Relaxed structures: Rh(111) on BaO(001) (rock salt structure)

The metal film is strained to fit the substrate, and the learned potential PET-MAD placed it. DFT then relaxed the substrate's upper half and the film's two nearest planes, with the rest of the film rigid.

The substrate's slab alone (15 Ba and 15 O atoms), relaxed in r2SCAN+rVV10:
30
Lattice="3.9016 3.9016 0 -7.8033 11.7049 0 0 0 26.0649" pbc="T T F"
Ba -1.952 5.848 5.5
Ba 1.949 5.848 5.5
Ba -5.854 9.75 5.5
Ba -1.952 9.75 5.5
Ba -5.854 13.652 5.5
O -0.027 3.886 5.596
O 3.875 3.886 5.596
O -3.928 7.787 5.596
O -0.027 7.787 5.596
O -3.928 11.689 5.596
Ba 0 0 8.231
O 1.951 1.951 8.231
Ba 0 3.902 8.231
O -1.951 5.852 8.231
O 1.951 5.852 8.231
Ba -3.902 7.803 8.231
Ba 0 7.803 8.231
O -5.853 9.754 8.231
O -1.951 9.754 8.231
Ba -3.902 11.705 8.231
O -0.015 3.911 10.867
O 3.89 3.902 10.864
O -3.913 7.802 10.864
O -0.036 7.779 10.865
O -3.943 11.688 10.863
Ba 1.952 1.954 10.964
Ba -1.937 5.857 10.963
Ba 1.948 5.851 10.962
Ba -5.842 9.768 10.963
Ba -1.947 9.755 10.957

The substrate's slab alone (15 Ba and 15 O atoms), relaxed in r2SCAN+rVV10:
30
Lattice="3.9016 3.9016 0 -7.8033 11.7049 0 0 0 26.0649" pbc="T T F"
Ba -1.952 5.848 5.5
Ba 1.949 5.848 5.5
Ba -5.854 9.75 5.5
Ba -1.952 9.75 5.5
Ba -5.854 13.652 5.5
O -0.027 3.886 5.596
O 3.875 3.886 5.596
O -3.928 7.787 5.596
O -0.027 7.787 5.596
O -3.928 11.689 5.596
Ba 0 0 8.231
O 1.951 1.951 8.231
Ba 0 3.902 8.231
O -1.951 5.852 8.231
O 1.951 5.852 8.231
Ba -3.902 7.803 8.231
Ba 0 7.803 8.231
O -5.853 9.754 8.231
O -1.951 9.754 8.231
Ba -3.902 11.705 8.231
O 0.023 3.908 10.861
O -3.879 7.81 10.861
O 0.023 7.81 10.861
O -7.78 11.711 10.861
O -3.879 11.711 10.861
Ba 1.948 1.952 10.954
Ba -1.954 5.853 10.954
Ba 1.948 5.853 10.954
Ba -5.856 9.755 10.954
Ba -1.954 9.755 10.954

The strained film alone (48 Rh atoms), relaxed in r2SCAN+rVV10:
48
Lattice="3.9016 3.9016 0 -7.8033 11.7049 0 0 0 26.0649" pbc="T T F"
Rh 0.427 3.564 13.32
Rh -2.174 4.214 13.32
Rh 2.378 5.515 13.32
Rh -0.223 6.165 13.32
Rh -2.824 6.815 13.32
Rh -0.873 8.766 13.32
Rh -3.474 9.416 13.32
Rh -6.075 10.066 13.32
Rh -1.523 11.367 13.32
Rh -4.124 12.017 13.32
Rh -6.726 12.667 13.32
Rh -4.775 14.618 13.32
Rh 1.526 2.462 15.459
Rh -1.075 3.112 15.459
Rh 3.477 4.413 15.459
Rh 0.876 5.063 15.459
Rh -1.725 5.713 15.459
Rh 0.226 7.664 15.459
Rh -2.375 8.314 15.459
Rh -4.976 8.964 15.459
Rh -0.425 10.265 15.459
Rh -3.026 10.915 15.459
Rh -5.627 11.566 15.459
Rh -3.676 13.516 15.459
Rh 0.027 2.011 17.604
Rh 1.977 3.962 17.604
Rh -0.624 4.612 17.604
Rh -3.225 5.263 17.604
Rh 1.327 6.563 17.604
Rh -1.274 7.214 17.604
Rh -3.875 7.864 17.604
Rh -1.924 9.815 17.604
Rh -4.525 10.465 17.604
Rh -7.126 11.115 17.604
Rh -2.575 12.416 17.604
Rh -5.176 13.066 17.604
Rh 0.46 3.529 19.791
Rh -2.141 4.179 19.791
Rh 2.411 5.479 19.791
Rh -0.19 6.13 19.791
Rh -2.791 6.78 19.791
Rh -0.841 8.731 19.791
Rh -3.442 9.381 19.791
Rh -6.043 10.031 19.791
Rh -1.491 11.332 19.791
Rh -4.092 11.982 19.791
Rh -6.693 12.632 19.791
Rh -4.742 14.583 19.791
